Relaxed structures from a DFT study of these cases:
- In on Si's site with added H near the interface of SiO2 on Si(001)
- In on Si's site near the interface of SiO2 on Si(001)

They can include metastable forms and reference structures, such as a clean host or a free molecule. Learned potentials proposed many of the starting structures, and made any amorphous part.

A periodic cell (H6InO86Si165, net moment 1 μB), relaxed in r2SCAN:
258
Lattice="12.1738 0 0 0 12.1738 0 -0.3008 0.1299 29.8115" pbc="T T T"
O 0.974 8.326 -0.002
O 5.978 6.068 0.099
Si 9.366 11.247 0.109
O 3.815 1.388 0.206
Si 2.469 8.95 0.402
Si 2.265 0.924 0.534
O 10.425 10.086 0.474
Si 4.489 5.552 0.636
Si 11.736 7.675 0.628
Si 7.121 10.565 0.625
Si 5.293 1.923 0.693
Si 11.914 3.909 0.725
Si 7.465 6.617 0.667
Si 9.566 3.284 0.887
O 9.888 0.302 1.01
Si 2.327 10.983 1.676
Si 3.525 7.34 1.823
Si 6.119 0.079 1.917
Si 1.122 2.435 1.942
Si 7.208 8.587 1.927
Si 10.914 9.429 1.919
Si 8.421 4.966 2.029
Si 12.111 5.867 1.979
Si 4.827 3.736 2.068
Si 9.668 1.395 2.213
Si 4.177 11.562 3.138
Si 5.331 8.01 3.238
Si 0.52 10.416 3.159
Si 2.924 3.142 3.311
Si 1.772 6.64 3.257
Si 9.045 9.091 3.324
Si 7.81 0.689 3.426
Si 11.59 1.782 3.441
Si 6.651 4.285 3.403
Si 10.255 5.555 3.381
Si 1.13 8.55 4.54
Si 3.551 1.221 4.556
Si 5.999 6.179 4.638
Si 4.753 9.807 4.622
Si 10.886 3.677 4.684
Si 2.371 4.917 4.721
Si 8.444 10.96 4.659
Si -0.044 12.11 4.716
Si 7.213 2.484 4.779
Si 9.658 7.344 4.755
Si 1.784 0.61 6.011
Si 5.339 1.841 6.011
Si 0.527 4.305 6.043
Si 4.21 5.529 6.037
Si 11.526 7.972 6.016
Si 2.934 9.158 5.97
Si 6.593 10.376 6
Si 10.262 11.553 6.035
Si 9.077 3.068 6.066
Si 7.806 6.736 6.054
Si 5.992 0.032 7.369
Si 9.67 1.221 7.388
Si 1.147 2.452 7.363
Si 4.783 3.676 7.38
Si 8.444 4.898 7.398
Si -0.069 6.135 7.386
Si 3.572 7.354 7.375
Si 7.199 8.566 7.393
Si 10.881 9.759 7.412
Si 2.361 10.969 7.376
Si 7.825 0.642 8.735
Si 11.495 1.844 8.729
Si 2.96 3.077 8.737
Si 6.624 4.263 8.742
Si 10.276 5.521 8.747
Si 1.757 6.723 8.743
Si 4.178 11.589 8.734
Si 5.392 7.94 8.765
Si 9.03 9.156 8.754
Si 0.532 10.399 8.755
Si -0.069 0.056 10.123
Si 3.561 1.249 10.097
Si 7.24 2.461 10.122
Si 10.898 3.675 10.087
Si 2.374 4.895 10.108
Si 6.012 6.081 10.106
Si 9.618 7.319 10.108
Si 1.126 8.549 10.079
Si 4.793 9.786 10.096
Si 8.438 11.002 10.101
Si 11.455 7.945 11.426
Si 2.956 9.151 11.42
Si 1.749 0.663 11.5
Si 5.392 1.848 11.452
Si 9.076 3.108 11.477
Si 0.56 4.257 11.46
Si 4.204 5.479 11.491
Si 7.82 6.68 11.516
Si 6.609 10.397 11.466
Si 10.259 11.635 11.462
Si -0.117 6.092 12.708
Si 9.69 1.305 12.84
Si 3.626 7.361 12.751
Si 7.197 8.553 12.797
Si 10.837 9.775 12.768
Si 2.329 10.95 12.78
Si 5.994 12.223 12.832
Si 1.191 2.488 12.921
Si 4.807 3.637 12.861
Si 8.451 4.868 12.934
Si 8.999 9.21 14.13
Si 0.48 10.358 14.119
Si 4.149 11.512 14.136
Si 7.824 0.759 14.162
Si 11.5 1.915 14.249
Si 10.372 5.538 14.214
Si 5.379 7.967 14.182
Si 3.078 2.969 14.323
Si 6.585 4.218 14.294
In 1.749 6.654 14.388
Si 8.356 11.076 15.432
Si 5.983 6.151 15.502
Si 9.745 7.438 15.462
Si -0.11 12.16 15.462
Si 3.61 1.06 15.618
Si 4.754 9.756 15.571
Si 10.964 3.74 15.661
Si 0.966 8.681 15.683
Si 7.164 2.394 15.768
Si 2.633 4.723 15.797
Si 7.957 6.6 16.659
Si 1.791 0.125 16.839
Si 6.432 10.921 16.786
Si 10.232 11.482 16.76
Si 8.92 3.566 16.901
Si 2.805 9.404 16.893
Si 5.54 1.045 17.013
Si 0.718 4.315 17.026
Si 11.195 8.557 16.994
O 8.322 5.078 17.139
Si 4.42 5.519 17.135
O 10.588 10.012 17.404
O 2.415 10.9 17.436
O 0.405 5.809 17.611
H 9.964 0.264 17.867
H 5.08 4.425 17.912
O 7.828 7.618 17.927
O 1.232 0.839 18.191
O 3.066 8.416 18.19
O 6.902 10.165 18.181
O 9.255 3.111 18.442
O 0.954 3.413 18.375
O 11.317 7.862 18.464
Si 4.155 7.309 18.689
Si 7.032 8.686 18.834
Si 11.724 6.358 18.866
O 10.396 5.465 19.027
O 5.533 8.111 19.009
Si 1.566 2.113 19.111
Si 4.601 1.357 19.215
O 3.185 2.199 19.258
Si 9.693 4.143 19.623
O 4.336 12.033 19.823
O 5.617 2.154 20.2
O 0.454 6.344 20.188
O 3.716 6.727 20.166
O 7.847 8.818 20.22
O 0.802 1.925 20.528
O 10.776 3.399 20.528
O 8.412 4.63 20.454
H 2.141 11.004 20.588
O 6.073 5.723 20.809
O 7.997 1.477 21.075
H 2.424 7.969 21.143
O 8.71 11.151 21.141
Si 3.467 11.39 21.06
O 10.587 0.862 21.169
Si 11.541 2.18 21.229
Si 4.71 6.356 21.413
Si 6.55 2.037 21.517
Si 7.275 4.926 21.537
Si 8.127 9.7 21.547
Si 9.099 0.447 21.663
Si 0.554 6.935 21.684
O 4.215 10.097 21.685
O 1.737 8.026 21.816
O 6.73 3.521 22.137
O 11.33 7.641 22.065
O 3.343 0.347 22.217
O 5.074 7.698 22.225
O 4.006 5.241 22.343
O 6.729 9.819 22.336
O 9.208 9.036 22.527
O 5.861 1.073 22.635
Si 5.24 9.261 22.601
O 0.777 5.657 22.652
O 11.772 2.639 22.762
O 7.782 5.848 22.771
Si 4.337 1.133 23.213
O 3.899 2.682 23.179
O 9.969 4.572 23.215
Si 10.402 8.234 23.231
O 9.004 0.551 23.279
Si 3.876 4.227 23.598
Si 10.993 3.511 23.881
Si 8.957 5.655 23.867
O 9.745 7.039 24.116
Si 1.074 5.299 24.191
O 11.298 9.149 24.23
O 4.978 9.435 24.199
O 2.454 4.492 24.307
O 11.281 0.237 24.465
Si 9.833 0.94 24.601
O 4.249 0.448 24.686
O 5.043 4.505 24.693
O 10.084 2.526 24.779
O -0.097 4.326 24.763
O 1.14 6.667 25.033
O 1.692 11.998 24.959
O 4.806 7.049 25.134
O 8.381 5.114 25.268
Si 5.434 8.505 25.451
O 7.061 8.488 25.599
Si 0.215 12.162 25.603
Si 11.181 9.382 25.838
Si 3.083 12.276 25.757
O 9.048 0.441 25.898
Si 4.944 5.619 25.866
O 9.586 9.431 26.092
O -0.244 10.756 26.304
Si 1.116 7.377 26.482
O 2.261 8.521 26.503
O 0.309 1.324 26.559
O 11.863 8.139 26.643
Si 8.071 9.26 26.614
O 2.907 1.396 26.727
Si 7.745 5.069 26.744
O 3.306 11.005 26.727
O 3.671 5.26 26.773
O 6.277 5.742 26.76
O 7.446 10.742 26.818
O 4.82 8.974 26.88
O 7.455 3.544 27.177
Si 8.266 12.088 27.185
Si 3.324 9.479 27.253
Si 1.554 1.93 27.451
O 1.747 3.551 27.613
O 1.377 6.209 27.596
O 7.257 1.026 27.763
Si 2.471 5.008 27.814
O 8.733 5.863 27.761
O 8.173 8.463 28.015
Si 7.281 2.511 28.399
O 9.32 11.724 28.356
Si 8.741 7.145 28.787
O 3.024 9.384 28.844
O 1.269 1.211 28.878
H -0.16 4.28 29.128
O 5.889 2.617 29.238
H 6.035 10.478 29.192
O 8.559 2.79 29.342
O 3.154 5.153 29.279
O 10.271 7.417 29.319

A periodic cell (H6InO86Si165, charge +1), relaxed in r2SCAN:
258
Lattice="12.1738 0 0 0 12.1738 0 -0.3008 0.1299 29.8115" pbc="T T T"
O 0.976 8.326 0.002
O 5.978 6.068 0.102
Si 9.372 11.248 0.105
O 3.817 1.389 0.212
Si 2.471 8.95 0.397
Si 2.265 0.927 0.528
O 10.425 10.081 0.471
Si 4.489 5.552 0.631
Si 11.737 7.673 0.624
Si 7.125 10.566 0.618
Si 5.296 1.924 0.689
Si 11.913 3.91 0.72
Si 7.468 6.617 0.661
Si 9.565 3.282 0.882
O 9.897 0.294 1.017
Si 2.329 10.984 1.676
Si 3.527 7.341 1.823
Si 6.122 0.079 1.913
Si 1.12 2.437 1.941
Si 7.21 8.589 1.923
Si 10.915 9.429 1.916
Si 8.422 4.965 2.026
Si 12.113 5.865 1.98
Si 4.827 3.737 2.067
Si 9.67 1.393 2.21
Si 4.18 11.563 3.134
Si 5.334 8.011 3.233
Si 0.522 10.416 3.155
Si 2.925 3.141 3.308
Si 1.774 6.641 3.254
Si 9.045 9.091 3.32
Si 7.81 0.688 3.423
Si 11.591 1.784 3.44
Si 6.653 4.285 3.401
Si 10.255 5.554 3.377
Si 1.133 8.551 4.538
Si 3.554 1.22 4.553
Si 6 6.179 4.634
Si 4.756 9.808 4.618
Si 10.887 3.678 4.684
Si 2.371 4.916 4.718
Si 8.447 10.961 4.658
Si -0.042 12.11 4.713
Si 7.214 2.482 4.777
Si 9.659 7.344 4.751
Si 1.786 0.609 6.007
Si 5.341 1.841 6.008
Si 0.529 4.305 6.04
Si 4.212 5.527 6.032
Si 11.527 7.973 6.011
Si 2.937 9.159 5.966
Si 6.593 10.377 5.997
Si 10.263 11.556 6.033
Si 9.079 3.067 6.064
Si 7.809 6.736 6.05
Si 5.994 0.032 7.368
Si 9.672 1.223 7.389
Si 1.149 2.451 7.358
Si 4.785 3.675 7.376
Si 8.445 4.898 7.393
Si -0.069 6.137 7.38
Si 3.575 7.353 7.368
Si 7.201 8.567 7.389
Si 10.883 9.761 7.407
Si 2.364 10.97 7.371
Si 7.825 0.643 8.733
Si 11.499 1.846 8.728
Si 2.965 3.072 8.731
Si 6.629 4.26 8.739
Si 10.28 5.522 8.743
Si 1.761 6.723 8.736
Si 0.531 10.404 8.747
Si 4.176 11.591 8.733
Si 5.393 7.938 8.763
Si 9.029 9.161 8.75
Si -0.068 0.057 10.121
Si 3.563 1.248 10.097
Si 7.243 2.461 10.122
Si 10.901 3.678 10.084
Si 2.378 4.892 10.095
Si 6.018 6.079 10.099
Si 9.614 7.321 10.099
Si 1.127 8.553 10.063
Si 4.796 9.785 10.091
Si 8.437 11.004 10.099
Si 11.453 7.957 11.416
Si 2.947 9.153 11.418
Si 1.749 0.664 11.499
Si 5.397 1.847 11.45
Si 9.086 3.108 11.475
Si 0.574 4.257 11.459
Si 4.211 5.465 11.483
Si 7.823 6.68 11.52
Si 6.603 10.398 11.467
Si 10.255 11.64 11.459
Si -0.11 6.104 12.682
Si 3.63 7.351 12.721
Si 9.693 1.307 12.842
Si 7.181 8.55 12.792
Si 10.826 9.78 12.76
Si 2.325 10.951 12.781
Si 5.994 12.224 12.834
Si 1.198 2.487 12.923
Si 4.819 3.633 12.863
Si 8.467 4.869 12.929
Si 8.987 9.211 14.133
Si 0.466 10.364 14.12
Si 4.144 11.513 14.138
Si 7.825 0.759 14.162
Si 11.503 1.919 14.249
Si 10.402 5.547 14.228
Si 5.359 7.957 14.199
Si 3.089 2.966 14.327
Si 6.604 4.216 14.298
In 1.756 6.65 14.399
Si 8.352 11.076 15.433
Si 5.985 6.142 15.503
Si 9.748 7.444 15.456
Si -0.115 12.165 15.467
Si 3.612 1.055 15.627
Si 4.749 9.76 15.572
Si 10.972 3.739 15.667
Si 0.955 8.678 15.67
Si 7.168 2.389 15.773
Si 2.648 4.723 15.798
Si 7.961 6.602 16.669
Si 1.787 0.124 16.846
Si 6.431 10.925 16.795
Si 10.226 11.488 16.767
Si 8.924 3.565 16.907
Si 2.8 9.395 16.899
Si 5.542 1.046 17.023
Si 0.724 4.321 17.035
Si 11.191 8.563 17.009
O 8.325 5.079 17.13
Si 4.432 5.511 17.15
O 10.59 10.019 17.407
O 2.394 10.886 17.432
O 0.409 5.816 17.61
H 9.951 0.269 17.872
H 5.087 4.406 17.913
O 7.832 7.623 17.927
O 1.233 0.839 18.195
O 3.062 8.399 18.182
O 6.907 10.166 18.181
O 9.257 3.112 18.443
O 0.967 3.413 18.372
O 11.316 7.861 18.468
Si 4.159 7.304 18.7
Si 7.035 8.689 18.842
Si 11.727 6.355 18.873
O 10.398 5.462 19.015
O 5.533 8.115 18.997
Si 1.571 2.113 19.119
Si 4.602 1.355 19.229
O 3.19 2.2 19.253
Si 9.698 4.142 19.629
O 4.33 12.028 19.819
O 5.62 2.151 20.205
O 0.456 6.341 20.19
O 3.723 6.726 20.172
O 7.849 8.82 20.222
O 0.808 1.927 20.531
O 10.79 3.401 20.521
O 8.417 4.632 20.454
H 2.142 11.001 20.596
O 6.078 5.722 20.806
O 8.002 1.478 21.073
O 8.713 11.152 21.137
Si 3.469 11.387 21.066
O 10.59 0.865 21.163
Si 11.545 2.179 21.233
H 2.431 7.964 21.153
Si 4.718 6.353 21.423
Si 6.557 2.036 21.523
Si 7.28 4.927 21.54
Si 8.132 9.703 21.553
Si 9.103 0.447 21.663
Si 0.557 6.934 21.689
O 4.222 10.093 21.682
O 1.733 8.032 21.813
O 6.735 3.522 22.138
O 11.33 7.636 22.065
O 3.353 0.348 22.217
O 5.081 7.698 22.226
O 4.014 5.237 22.347
O 6.733 9.82 22.339
O 9.215 9.038 22.527
O 5.868 1.073 22.639
Si 5.245 9.261 22.605
O 0.786 5.655 22.652
O 11.773 2.64 22.764
O 7.787 5.851 22.77
Si 4.344 1.133 23.218
O 3.904 2.681 23.181
O 9.973 4.573 23.215
Si 10.406 8.234 23.234
O 9.008 0.552 23.276
Si 3.88 4.224 23.604
Si 10.995 3.513 23.884
Si 8.96 5.657 23.868
O 9.748 7.041 24.119
Si 1.078 5.297 24.193
O 11.305 9.148 24.231
O 4.98 9.434 24.202
O 2.458 4.491 24.312
O 11.283 0.237 24.465
Si 9.835 0.94 24.601
O 4.253 0.447 24.689
O 5.048 4.502 24.699
O 10.084 2.527 24.78
O -0.094 4.326 24.764
O 1.143 6.666 25.034
O 1.695 12 24.959
O 4.81 7.048 25.136
O 8.382 5.115 25.267
Si 5.437 8.504 25.453
O 7.065 8.487 25.599
Si 0.217 12.162 25.602
Si 11.185 9.383 25.838
Si 3.085 12.276 25.758
O 9.045 0.442 25.896
Si 4.948 5.619 25.869
O 9.59 9.433 26.091
O -0.241 10.757 26.305
Si 1.117 7.378 26.481
O 2.263 8.521 26.505
O 0.31 1.326 26.558
O 11.865 8.14 26.646
Si 8.076 9.259 26.611
O 2.909 1.397 26.729
Si 7.748 5.066 26.742
O 3.307 11.007 26.73
O 3.676 5.261 26.779
O 6.281 5.741 26.766
O 7.449 10.739 26.824
O 4.824 8.974 26.882
O 7.459 3.54 27.174
Si 8.267 12.087 27.183
Si 3.327 9.48 27.25
Si 1.554 1.933 27.446
O 1.746 3.552 27.614
O 1.379 6.211 27.598
O 7.256 1.021 27.767
Si 2.471 5.01 27.812
O 8.737 5.855 27.763
O 8.179 8.46 28.014
Si 7.281 2.508 28.394
O 9.325 11.73 28.356
Si 8.745 7.142 28.78
O 3.029 9.384 28.844
O 1.268 1.216 28.877
H -0.156 4.282 29.125
O 5.891 2.619 29.237
H 6.034 10.479 29.189
O 8.558 2.786 29.343
O 3.15 5.152 29.282
O 10.273 7.41 29.321

A periodic cell (H6InO86Si165, charge -1), relaxed in r2SCAN:
258
Lattice="12.1738 0 0 0 12.1738 0 -0.3008 0.1299 29.8115" pbc="T T T"
O 5.97 6.084 0.093
Si 9.352 11.252 0.128
O 3.807 1.401 0.202
Si 2.459 8.961 0.405
Si 2.259 0.93 0.54
O 10.409 10.088 0.484
Si 4.484 5.563 0.634
Si 11.729 7.685 0.634
Si 7.106 10.577 0.632
Si 5.287 1.935 0.687
Si 11.902 3.92 0.726
Si 7.458 6.63 0.666
Si 9.555 3.293 0.892
O 9.877 0.308 1.024
Si 2.313 10.993 1.681
Si 3.511 7.349 1.821
Si 6.104 0.095 1.92
Si 1.11 2.446 1.941
Si 7.194 8.598 1.929
Si 10.903 9.435 1.931
Si 8.408 4.979 2.029
Si 12.097 5.877 1.983
Si 4.817 3.747 2.062
Si 9.655 1.408 2.222
Si 4.161 11.578 3.144
Si 5.314 8.024 3.239
Si 0.503 10.433 3.166
Si 2.909 3.158 3.308
Si 1.755 6.657 3.26
Si 9.028 9.104 3.33
Si 7.792 0.706 3.431
Si 11.576 1.8 3.446
Si 6.634 4.302 3.403
Si 10.239 5.571 3.384
Si 1.11 8.566 4.545
Si 3.528 1.238 4.557
Si 5.977 6.193 4.638
Si 4.731 9.82 4.624
Si 10.867 3.694 4.689
Si 2.351 4.933 4.721
Si 8.422 10.975 4.663
Si 12.107 12.128 4.724
Si 7.19 2.502 4.782
Si 9.637 7.358 4.761
Si 1.762 0.631 6.017
Si 5.312 1.863 6.011
Si 0.505 4.326 6.047
Si 4.184 5.551 6.037
Si 11.504 7.991 6.022
Si 2.91 9.177 5.976
Si 6.569 10.391 6.003
Si 10.236 11.572 6.043
Si 9.053 3.088 6.07
Si 7.781 6.749 6.055
Si 5.96 0.051 7.366
Si 9.637 1.242 7.393
Si 1.122 2.474 7.371
Si 4.752 3.699 7.38
Si 8.416 4.915 7.404
Si 12.078 6.154 7.393
Si 3.541 7.372 7.38
Si 7.17 8.578 7.393
Si 10.858 9.779 7.422
Si 2.335 10.991 7.384
Si 7.784 0.666 8.736
Si 11.463 1.866 8.731
Si 2.93 3.112 8.747
Si 6.586 4.288 8.742
Si 4.151 11.617 8.741
Si 10.246 5.542 8.752
Si 1.725 6.745 8.752
Si 5.361 7.964 8.764
Si 9.002 9.162 8.751
Si 0.51 10.421 8.768
Si -0.094 0.086 10.131
Si 3.53 1.283 10.103
Si 7.177 2.483 10.127
Si 10.863 3.692 10.091
Si 2.331 4.922 10.13
Si 5.966 6.103 10.109
Si 9.595 7.337 10.123
Si 1.1 8.57 10.096
Si 4.762 9.811 10.097
Si 8.402 11.014 10.081
Si 11.436 7.945 11.438
Si 2.94 9.178 11.422
Si 10.222 11.632 11.436
Si 1.721 0.719 11.513
Si 5.333 1.89 11.49
Si 9.018 3.122 11.455
Si 0.505 4.28 11.473
Si 4.156 5.531 11.499
Si 7.773 6.704 11.504
Si 6.586 10.426 11.454
Si 5.968 0.07 12.837
Si 9.619 1.296 12.789
Si 12.023 6.098 12.753
Si 3.593 7.405 12.787
Si 7.188 8.593 12.792
Si 10.83 9.793 12.762
Si 2.317 10.999 12.758
Si 4.694 3.689 12.896
Si 8.357 4.866 12.911
Si 1.129 2.527 12.961
Si 10.267 5.53 14.139
Si 5.369 8.033 14.149
Si 8.995 9.226 14.11
Si 0.476 10.425 14.085
Si 4.121 11.556 14.134
Si 7.797 0.772 14.174
Si 11.396 1.878 14.208
Si 6.496 4.251 14.277
Si 2.971 3.074 14.423
In 1.727 6.696 14.363
Si 9.719 7.423 15.42
Si 8.365 11.082 15.434
Si 5.987 6.224 15.47
Si 12.014 12.168 15.482
Si 3.561 1.106 15.608
Si 10.703 3.677 15.552
Si 1.022 8.771 15.623
Si 4.725 9.799 15.579
Si 7.05 2.411 15.751
Si 2.582 4.882 15.931
Si 7.938 6.633 16.644
O 11.884 3.771 16.693
Si 1.752 0.216 16.829
Si 6.432 10.935 16.754
Si 10.238 11.372 16.806
Si 8.752 3.582 16.881
Si 11.267 8.479 16.852
Si 2.779 9.508 16.923
Si 5.497 1.024 16.984
Si 4.452 5.641 17.122
O 8.235 5.114 17.186
O 10.601 9.874 17.402
Si 0.909 4.548 17.49
O 2.37 11.003 17.488
H 5.088 4.548 17.922
O 7.794 7.662 17.905
H 9.984 0.101 17.959
O 1.213 1.074 18.107
O 11.587 7.621 18.197
O 3.054 8.509 18.223
O 6.924 10.22 18.169
O 9.196 3.105 18.391
Si 4.166 7.405 18.69
O 1.395 3.619 18.754
Si 11.923 6.145 18.757
Si 7.038 8.742 18.821
O 10.486 5.403 18.979
O 5.529 8.216 19.05
Si 4.736 1.228 19.244
Si 1.698 2.118 19.231
O 3.291 1.958 19.443
Si 9.733 4.101 19.561
O 4.582 11.894 19.878
O 5.76 2.081 20.174
O 0.515 6.344 20.165
O 3.752 6.772 20.162
O 7.873 8.843 20.201
O 10.806 3.279 20.424
O 8.5 4.635 20.451
H 2.254 11.049 20.509
O 0.853 1.818 20.583
O 6.125 5.732 20.759
Si 3.58 11.338 21.05
O 8.108 1.52 21.139
O 10.65 0.788 21.236
Si 11.578 2.124 21.22
H 2.445 7.997 21.171
O 8.699 11.159 21.154
Si 4.755 6.344 21.379
Si 6.635 2.044 21.528
Si 7.33 4.942 21.494
Si 8.132 9.699 21.542
Si 9.146 0.423 21.707
Si 0.567 6.941 21.651
O 4.191 9.994 21.711
O 1.739 8.038 21.825
O 11.337 7.643 22.031
O 6.763 3.549 22.106
O 3.462 0.294 22.209
O 4.051 5.202 22.28
O 5.13 7.639 22.264
O 6.732 9.802 22.334
O 9.216 9.036 22.522
O 0.772 5.668 22.635
Si 5.26 9.208 22.617
O 5.943 1.105 22.668
O 11.784 2.663 22.733
O 7.811 5.866 22.741
Si 4.407 1.125 23.212
O 3.925 2.661 23.16
O 9.981 4.574 23.209
Si 10.419 8.232 23.206
O 9.024 0.494 23.323
Si 3.903 4.215 23.552
Si 11.013 3.518 23.862
Si 8.97 5.663 23.851
O 9.771 7.041 24.105
Si 1.096 5.3 24.162
O 11.315 9.148 24.207
O 5.003 9.414 24.214
O 2.477 4.491 24.25
O 11.323 0.243 24.457
Si 9.871 0.934 24.615
O 4.293 0.459 24.696
O -0.072 4.327 24.745
O 5.058 4.506 24.66
O 10.109 2.525 24.76
O 1.183 6.66 25.018
O 1.732 11.998 24.953
O 4.803 7.043 25.152
O 8.383 5.129 25.253
Si 5.448 8.49 25.471
O 7.077 8.474 25.614
Si 0.252 12.154 25.594
Si 11.202 9.373 25.816
Si 3.12 12.28 25.757
O 9.114 0.458 25.936
Si 4.946 5.599 25.85
O 9.608 9.424 26.083
O -0.214 10.744 26.283
Si 1.141 7.372 26.464
O 2.28 8.522 26.499
O 0.335 1.312 26.554
O 11.883 8.128 26.616
Si 8.093 9.265 26.609
O 2.93 1.393 26.735
Si 7.753 5.074 26.733
O 3.336 11.004 26.722
O 3.674 5.217 26.75
O 6.274 5.723 26.752
O 7.474 10.754 26.789
O 4.836 8.966 26.898
O 7.478 3.546 27.17
Si 8.286 12.095 27.189
Si 3.338 9.48 27.258
Si 1.57 1.921 27.454
O 1.749 3.542 27.616
O 1.394 6.205 27.58
O 7.264 1.032 27.749
O 8.728 5.883 27.75
Si 2.479 4.998 27.804
O 8.187 8.487 28.02
Si 7.282 2.515 28.392
O 9.315 11.724 28.376
Si 8.739 7.159 28.787
O 3.017 9.395 28.843
O 1.27 1.202 28.877
H -0.175 4.295 29.128
O 5.884 2.618 29.222
H 6.034 10.496 29.189
O 8.553 2.791 29.346
O 3.163 5.159 29.265
O 10.269 7.424 29.318
O 0.663 8.468 29.808
